Relaxed structures: Cu4In3Sn

In Cu4In3Sn, one In atom in 12 (site 2 of 3) was replaced by Ga, Hg or Pb. All runs used one cell of 32 atoms, in which the atoms and the lattice relaxed.

Cu4In3Sn (Pmm2), relaxed in r2SCAN:
{"group": "Pmm2", "cell": {"a": 3.515, "b": 4.122, "c": 9.725}, "sites": [["Cu", "1a", 0, 0, 0.0021], ["Cu", "1b", 0, 0.5, 0.8534], ["Cu", "1c", 0.5, 0, 0.4991], ["Cu", "1d", 0.5, 0.5, 0.3505], ["In", "1a", 0, 0, 0.2822], ["In", "1b", 0, 0.5, 0.5743], ["In", "1c", 0.5, 0, 0.775], ["Sn", "1d", 0.5, 0.5, 0.073]]}

Cu4In3Sn (Pmm2), relaxed in PBEsol:
{"group": "Pmm2", "cell": {"a": 3.486, "b": 4.074, "c": 9.73}, "sites": [["Cu", "1a", 0, 0, 0.8526], ["Cu", "1b", 0, 0.5, 0.0022], ["Cu", "1c", 0.5, 0, 0.3505], ["Cu", "1d", 0.5, 0.5, 0.4995], ["In", "1a", 0, 0, 0.5745], ["In", "1b", 0, 0.5, 0.2816], ["In", "1d", 0.5, 0.5, 0.7751], ["Sn", "1c", 0.5, 0, 0.0736]]}

Ga substituting for In (site 2 of 3) in Cu4In3Sn (Pmm2), 1 in 12, relaxed in r2SCAN:
{"group": "Fmm2", "cell": {"a": 8.291, "b": 13.765, "c": 19.479}, "sites": [["Cu", "4a", 0, 0, 0.3219], ["Cu", "4a", 0, 0, 0.8288], ["Cu", "8b", 0.25, 0.25, 0.2478], ["Cu", "8c", 0, 0.1145, 0.0732], ["Cu", "8c", 0, 0.1235, 0.5732], ["Cu", "8c", 0, 0.2484, 0.3243], ["Cu", "8d", 0.2468, 0, 0.7513], ["Cu", "16e", 0.2449, 0.112, 0.9996], ["Ga", "4a", 0, 0, 0.9618], ["In", "4a", 0, 0, 0.4595], ["In", "8b", 0.25, 0.25, 0.1046], ["In", "8c", 0, 0.2481, 0.9647], ["In", "8d", 0.2453, 0, 0.6136], ["In", "16e", 0.2479, 0.1258, 0.8634], ["Sn", "8c", 0, 0.1256, 0.2123], ["Sn", "8c", 0, 0.1258, 0.7136]]}

Ga substituting for In (site 2 of 3) in Cu4In3Sn (Pmm2), 1 in 12, relaxed in PBEsol:
{"group": "Fmm2", "cell": {"a": 8.226, "b": 13.651, "c": 19.431}, "sites": [["Cu", "4a", 0, 0, 0.3222], ["Cu", "4a", 0, 0, 0.8287], ["Cu", "8b", 0.25, 0.25, 0.2482], ["Cu", "8c", 0, 0.1148, 0.0732], ["Cu", "8c", 0, 0.1236, 0.5731], ["Cu", "8c", 0, 0.2481, 0.3245], ["Cu", "8d", 0.2469, 0, 0.7511], ["Cu", "16e", 0.2453, 0.113, 0.9995], ["Ga", "4a", 0, 0, 0.9616], ["In", "4a", 0, 0, 0.4595], ["In", "8b", 0.25, 0.25, 0.1053], ["In", "8c", 0, 0.2482, 0.9645], ["In", "8d", 0.2453, 0, 0.6134], ["In", "16e", 0.2479, 0.1257, 0.8634], ["Sn", "8c", 0, 0.1254, 0.2121], ["Sn", "8c", 0, 0.1258, 0.7133]]}

Hg substituting for In (site 2 of 3) in Cu4In3Sn (Pmm2), 1 in 12, relaxed in r2SCAN:
{"group": "Fmm2", "cell": {"a": 8.28, "b": 13.946, "c": 19.482}, "sites": [["Cu", "4a", 0, 0, 0.3231], ["Cu", "4a", 0, 0, 0.8226], ["Cu", "8b", 0.25, 0.25, 0.2491], ["Cu", "8c", 0, 0.1239, 0.0749], ["Cu", "8c", 0, 0.1243, 0.5745], ["Cu", "8c", 0, 0.25, 0.8232], ["Cu", "8d", 0.2498, 0, 0.7492], ["Cu", "16e", 0.2492, 0.125, 0.5007], ["Hg", "4a", 0, 0, 0.9617], ["In", "4a", 0, 0, 0.4621], ["In", "8b", 0.25, 0.25, 0.1089], ["In", "8c", 0, 0.2486, 0.9627], ["In", "8d", 0.2499, 0, 0.6093], ["In", "16e", 0.2498, 0.1248, 0.863], ["Sn", "8c", 0, 0.125, 0.2135], ["Sn", "8c", 0, 0.1252, 0.7131]]}

Hg substituting for In (site 2 of 3) in Cu4In3Sn (Pmm2), 1 in 12, relaxed in PBEsol:
{"group": "Fmm2", "cell": {"a": 8.18, "b": 13.822, "c": 19.498}, "sites": [["Cu", "4a", 0, 0, 0.3234], ["Cu", "4a", 0, 0, 0.8231], ["Cu", "8b", 0.25, 0.25, 0.249], ["Cu", "8c", 0, 0.1235, 0.0748], ["Cu", "8c", 0, 0.1242, 0.5745], ["Cu", "8c", 0, 0.2496, 0.3237], ["Cu", "8d", 0.2498, 0, 0.7491], ["Cu", "16e", 0.2497, 0.1243, 0.5004], ["Hg", "4a", 0, 0, 0.9618], ["In", "4a", 0, 0, 0.4619], ["In", "8b", 0.25, 0.25, 0.109], ["In", "8c", 0, 0.249, 0.9627], ["In", "8d", 0.2495, 0, 0.6097], ["In", "16e", 0.2493, 0.1246, 0.8631], ["Sn", "8c", 0, 0.125, 0.2131], ["Sn", "8c", 0, 0.1253, 0.7129]]}

Pb substituting for In (site 2 of 3) in Cu4In3Sn (Pmm2), 1 in 12, relaxed in r2SCAN:
{"group": "Fmm2", "cell": {"a": 8.26, "b": 14.131, "c": 19.489}, "sites": [["Cu", "4a", 0, 0, 0.3241], ["Cu", "4a", 0, 0, 0.8202], ["Cu", "8b", 0.25, 0.25, 0.2489], ["Cu", "8c", 0, 0.1256, 0.575], ["Cu", "8c", 0, 0.1292, 0.0764], ["Cu", "8c", 0, 0.2464, 0.823], ["Cu", "8d", 0.2486, 0, 0.2487], ["Cu", "16e", 0.2487, 0.1296, 0.5007], ["In", "4a", 0, 0, 0.4644], ["In", "8b", 0.25, 0.25, 0.1103], ["In", "8c", 0, 0.249, 0.4623], ["In", "8d", 0.2485, 0, 0.1082], ["In", "16e", 0.2454, 0.1262, 0.3614], ["Pb", "4a", 0, 0, 0.9629], ["Sn", "8c", 0, 0.1249, 0.7128], ["Sn", "8c", 0, 0.1252, 0.2148]]}

Pb substituting for In (site 2 of 3) in Cu4In3Sn (Pmm2), 1 in 12, relaxed in PBEsol:
{"group": "Fmm2", "cell": {"a": 8.192, "b": 13.996, "c": 19.448}, "sites": [["Cu", "4a", 0, 0, 0.3243], ["Cu", "4a", 0, 0, 0.8206], ["Cu", "8b", 0.25, 0.25, 0.2491], ["Cu", "8c", 0, 0.1255, 0.575], ["Cu", "8c", 0, 0.1293, 0.0762], ["Cu", "8c", 0, 0.2466, 0.8233], ["Cu", "8d", 0.2487, 0, 0.2487], ["Cu", "16e", 0.2486, 0.1298, 0.5006], ["In", "4a", 0, 0, 0.4642], ["In", "8b", 0.25, 0.25, 0.1108], ["In", "8c", 0, 0.2492, 0.4621], ["In", "8d", 0.2483, 0, 0.1084], ["In", "16e", 0.2457, 0.1259, 0.3615], ["Pb", "4a", 0, 0, 0.9627], ["Sn", "8c", 0, 0.1248, 0.7125], ["Sn", "8c", 0, 0.1252, 0.2144]]}
